Relaxed crystal structures

LiCaSi2 (Pnma), relaxed in r2SCAN+rVV10:
{"group": "Pnma", "cell": {"a": 7.914, "b": 3.797, "c": 10.609}, "sites": [["Li", "4c", 0.0012, 0.25, 0.1118], ["Ca", "4c", 0.3666, 0.25, 0.864], ["Si", "4c", 0.2686, 0.25, 0.5682], ["Si", "4c", 0.333, 0.25, 0.1738]]}

LiBi (Pnma), relaxed in r2SCAN+rVV10:
{"group": "Pnma", "cell": {"a": 22.061, "b": 3.36, "c": 5.172}, "sites": [["Li", "4c", 0.0651, 0.75, 0.6455], ["Li", "4c", 0.1773, 0.75, -0.0104], ["Bi", "4c", 0.0663, 0.25, 0.1567], ["Bi", "4c", 0.1838, 0.25, 0.4899]]}

Li2PdPt (Pnma), relaxed in r2SCAN+rVV10:
{"group": "Pnma", "cell": {"a": 16.578, "b": 2.736, "c": 4.753}, "sites": [["Li", "4c", -0.0005, 0.25, 0.2539], ["Li", "4c", 0.2502, 0.25, 0.2501], ["Pt", "4c", 0.1255, 0.25, 0.5819], ["Pd", "4c", 0.1249, 0.75, 0.0822]]}

Li2RhIr (Pnma), relaxed in r2SCAN+rVV10:
{"group": "Pnma", "cell": {"a": 17.321, "b": 2.62, "c": 4.594}, "sites": [["Li", "4c", 0.0003, 0.25, 0.2497], ["Li", "4c", 0.2496, 0.25, 0.2511], ["Ir", "4c", 0.1252, 0.25, 0.5783], ["Rh", "4c", 0.1249, 0.75, 0.0783]]}

LiRh (Pnma), relaxed in r2SCAN+rVV10:
{"group": "Pnma", "cell": {"a": 17.566, "b": 2.656, "c": 4.637}, "sites": [["Li", "4c", -0.0024, 0.25, 0.2725], ["Li", "4c", 0.1314, 0.75, 0.0813], ["Rh", "4c", 0.2537, 0.25, 0.2591], ["Rh", "4c", 0.1278, 0.25, 0.5725]]}

Li2PtAu (I4/mmm), relaxed in r2SCAN+rVV10:
{"group": "I4/mmm", "cell": {"a": 3.912, "c": 7.225}, "sites": [["Li", "4d", 0, 0.5, 0.25], ["Pt", "2a", 0, 0, 0], ["Au", "2b", 0, 0, 0.5]]}

Li2PdPt (Pnnm), relaxed in r2SCAN+rVV10:
{"group": "Pnnm", "cell": {"a": 8.276, "b": 4.76, "c": 2.732}, "sites": [["Pt", "2a", 0, 0, 0], ["Pd", "2d", 0, 0.5, 0.5], ["Li", "4g", 0.2506, 0.3322, 0]]}

Li2PdPt (I4/mmm), relaxed in r2SCAN+rVV10:
{"group": "I4/mmm", "cell": {"a": 3.823, "c": 7.314}, "sites": [["Li", "4d", 0, 0.5, 0.25], ["Pt", "2a", 0, 0, 0], ["Pd", "2b", 0, 0, 0.5]]}
